Relaxed structures: P-43m Cu3VSe4(100) on P4/nmm LaSF(001)

2 cells of Cu3VSe4(100) on 4 of LaSF(001), with [011] along [100]; the film is strained by +3.0% and +3.0% in the plane and −1.4% along its normal. The learned potential PET-MAD placed the film on the substrate, for up to three pairs of terminations. DFT then relaxed up to 6 Å on each side of the interface, with the rest of the substrate held and the rest of the film rigid, and the same atoms of each slab alone.

The interface (24 Cu, 24 F, 24 La, 24 S, 32 Se and 8 V atoms), relaxed in r2SCAN+rVV10:
136
Lattice="8.0772 0 0 0 8.0772 0 0 0 56" pbc="T T F"
S 2.022 0.001 7.172
S 6.06 0.001 7.172
S 2.022 4.04 7.172
S 6.06 4.04 7.172
La 0.004 2.014 8.068
La 4.043 2.014 8.068
La 0.004 6.053 8.068
La 4.043 6.053 8.068
F 2.022 2.016 9.683
F 6.06 2.016 9.683
F 0.006 4.034 9.685
F 4.044 4.034 9.685
F 2.022 6.054 9.683
F 6.06 6.054 9.683
F 0.006 8.072 9.685
F 4.044 8.072 9.685
La 2.022 4.037 11.289
La 6.06 4.037 11.289
La 2.022 8.076 11.289
La 6.06 8.076 11.289
S 0 2.019 12.113
S 4.039 2.019 12.113
S 0 6.058 12.113
S 4.039 6.058 12.113
S 2.019 0 14.218
S 6.058 0 14.218
S 2.019 4.039 14.218
S 6.058 4.039 14.218
La 0 2.019 15.04
La 4.039 2.019 15.04
La 0 6.058 15.04
La 4.039 6.058 15.04
F 0 0 16.631
F 4.039 0 16.631
F 2.019 2.019 16.631
F 6.058 2.019 16.631
F 0 4.039 16.631
F 4.039 4.039 16.631
F 2.019 6.058 16.631
F 6.058 6.058 16.631
La 2.019 0 18.223
La 6.058 0 18.223
La 2.019 4.039 18.223
La 6.058 4.039 18.223
S 0 2.019 19.045
S 4.039 2.019 19.045
S 0 6.058 19.045
S 4.039 6.058 19.045
S 2.019 0 21.151
S 6.058 0 21.151
S 2.019 4.039 21.151
S 6.058 4.039 21.151
La 0.001 2.035 21.97
La 4.04 2.028 21.985
La 0.001 6.042 21.971
La 4.039 6.049 21.985
F 0.003 0 23.506
F 4.041 0 23.537
F 2.025 2.046 23.561
F 6.056 2.046 23.56
F 0.003 4.038 23.586
F 2.025 6.032 23.561
F 6.056 6.031 23.56
F 4.041 4.038 23.66
La 1.98 0 25.078
La 6.103 0 25.075
La 1.986 4.038 25.243
La 6.099 4.039 25.245
S 0.004 1.993 26.014
S 0.004 6.084 26.015
S 4.043 1.943 26.06
S 4.043 6.136 26.061
Cu 4.045 0.001 27.356
Se 1.931 4.042 28.588
Se 6.163 4.042 28.589
Se 2.092 0.003 28.698
Se 6 0.003 28.696
Cu 2.047 2.069 29.948
Cu 6.047 2.069 29.947
V 0.009 4.042 29.897
Cu 2.047 6.015 29.949
Cu 6.047 6.016 29.947
V 4.047 0.003 30.017
Se 0.009 2.114 31.249
Se 0.008 5.97 31.249
Se 4.047 1.955 31.309
Se 4.048 6.13 31.309
Cu 4.048 0.004 32.701
Cu 0.01 4.042 32.667
Se 5.987 0.009 34.086
Se 1.949 4.048 34.086
Se 6.148 4.037 34.086
Se 2.11 8.075 34.086
V 4.049 0.001 35.41
Cu 2.028 2.022 35.405
Cu 6.066 2.023 35.421
V 0.011 4.04 35.41
Cu 2.027 6.061 35.421
Cu 6.067 6.061 35.405
Se 4.041 1.943 36.735
Se 0.014 2.101 36.737
Se 0.003 5.981 36.735
Se 4.053 6.139 36.737
Cu 4.046 0.004 38.144
Cu 0.008 4.042 38.144
Se 5.987 0.009 39.555
Se 1.949 4.048 39.555
Se 6.148 4.037 39.555
Se 2.11 8.075 39.555
V 4.049 0.001 40.88
Cu 2.028 2.022 40.875
Cu 6.066 2.023 40.89
V 0.011 4.04 40.88
Cu 2.027 6.061 40.89
Cu 6.067 6.061 40.875
Se 4.041 1.943 42.204
Se 0.014 2.101 42.207
Se 0.003 5.981 42.204
Se 4.053 6.139 42.207
Cu 4.046 0.004 43.613
Cu 0.008 4.042 43.613
Se 2.113 0.001 45.043
Se 5.986 0 45.037
Se 1.951 4.041 45.015
Se 6.148 4.038 45.019
V 0.013 4.037 46.302
Cu 2.075 2.039 46.358
Cu 6.031 2.031 46.361
Cu 2.077 6.043 46.364
Cu 6.026 6.047 46.357
V 4.051 8.076 46.395
Se 4.051 1.897 47.703
Se 0.015 2.057 47.67
Se 0.01 6.021 47.664
Se 4.052 6.178 47.707
Cu 0 4.041 48.814

The strained slab of P-43m Cu3VSe4(100) alone (24 Cu, 32 Se and 8 V atoms), relaxed in r2SCAN+rVV10:
64
Lattice="8.0772 0 0 0 8.0772 0 0 0 34.56" pbc="T T F"
Cu 4.047 0.009 6.626
Se 1.904 4.046 7.726
Se 6.191 4.046 7.727
Se 2.066 0.008 7.771
Se 6.029 0.008 7.771
V 0.009 4.046 9.041
V 4.048 0.007 9.125
Cu 2.045 2.073 9.079
Cu 6.052 2.072 9.08
Cu 2.044 6.02 9.079
Cu 6.051 6.021 9.079
Se 4.048 1.949 10.419
Se 0.01 2.103 10.394
Se 0.009 5.988 10.395
Se 4.048 6.142 10.418
Cu 4.052 0.007 11.821
Cu 0.014 4.045 11.797
Se 5.992 0.008 13.215
Se 1.953 4.047 13.215
Se 6.153 4.035 13.216
Se 2.114 8.074 13.216
V 4.054 0 14.54
Cu 2.033 2.021 14.535
V 0.015 4.039 14.54
Cu 6.071 6.059 14.535
Cu 6.07 2.022 14.55
Cu 2.032 6.06 14.55
Se 4.046 1.942 15.865
Se 0.019 2.1 15.867
Se 0.007 5.98 15.865
Se 4.058 6.138 15.867
Cu 4.051 0.002 17.273
Cu 0.012 4.041 17.273
Se 5.992 0.008 18.685
Se 1.953 4.047 18.685
Se 6.153 4.035 18.685
Se 2.114 8.074 18.685
V 4.054 0 20.01
Cu 2.033 2.021 20.004
Cu 6.07 2.022 20.02
V 0.015 4.039 20.01
Cu 2.032 6.06 20.02
Cu 6.071 6.059 20.004
Se 4.046 1.942 21.334
Se 0.019 2.1 21.337
Se 0.007 5.98 21.334
Se 4.058 6.138 21.337
Cu 4.051 0.002 22.743
Cu 0.012 4.041 22.743
Se 1.956 4.04 24.144
Se 6.153 4.037 24.148
Se 2.117 0 24.173
Se 5.991 8.076 24.167
V 0.018 4.036 25.432
Cu 2.08 2.038 25.488
Cu 6.035 2.03 25.491
Cu 2.081 6.041 25.494
Cu 6.03 6.046 25.487
V 4.056 8.075 25.525
Se 4.055 1.896 26.833
Se 0.019 2.056 26.8
Se 0.015 6.02 26.793
Se 4.057 6.177 26.837
Cu 0.004 4.04 27.944
